Computed properties of Cs2ZnCdAs2 (P-4m2)

This crystal was built from CsCdAs (P4/nmm; itself a constructed crystal) by replacing 50% of the Cd by Zn in an ordered pattern.

We optimised the atoms and lattice with plane-wave HSE06 in VASP, keeping the symmetry. We then ran M11-L (VASP) on the result. For comparison we relaxed it with r2SCAN (VASP) and the machine-learned potential PET-OMat-S.

Computing times, on virtual CPUs of a shared Intel Xeon server
Method | k-points | One run
HSE06 (VASP) | 5×5×3 | 6.8 min on 16 CPUs
r2SCAN (VASP) | 9×9×5 | 4.7 min on 2 CPUs
M11-L (VASP) | 9×9×5 | 4.2 min on 4 CPUs
SCAN (VASP) | 9×9×5 | 3.2 min on 4 CPUs
M06-SX (VASP) | 5×5×3 | 3.9 min on 16 CPUs
PET-OMat-S | n/a | under 1 s on 1 CPU
One run is the wall time to compute the 6-atom cell from scratch, at fixed geometry with those k-points, plus any analysis of its bands, orbitals and charges, which differs between methods. Semilocal runs correct the energies, forces and stresses of HSE06 (VASP) for a coarse k-mesh, and a single run's time leaves them out.

M11-L is a meta-GGA of the Minnesota family, with one local exchange at short range and another at long range. M11-L typically makes a semiconductor's gap 0.6 eV too narrow.

The crystal is tetragonal (P-4m2). Its primitive cell in extended XYZ format, in Å:
6
Lattice="0 -4.5543 0 4.5543 0 0 0 0 8.9316" pbc="T T T"
As 2.277 0 7.419
As 0 -2.277 1.513
Zn 0 0 0
Cd 2.277 -2.277 0
Cs 2.277 0 3.049
Cs 0 -2.277 5.882

Property | Method and value
Band gap (eV) | HSE06 gives 0.60, r2SCAN gives 0.21, M11-L gives 0.37
Formation energy (eV/atom) | HSE06 gives −0.468, r2SCAN gives −0.513, PET-OMat-S gives −0.392
Volume per atom (Å³) | HSE06 gives 30.88, r2SCAN gives 30.46, PET-OMat-S gives 32.25
Bulk modulus (GPa) | PET-OMat-S gives 13
Harmonic-mean electron mass (m_e) | M11-L gives 0.222
Harmonic-mean hole mass (m_e) | M11-L gives 0.62

In HSE06 the conduction edge is mainly Zn s and Cd s.

At 0 K, PET-OMat-S finds no imaginary vibration in a supercell of 24 atoms.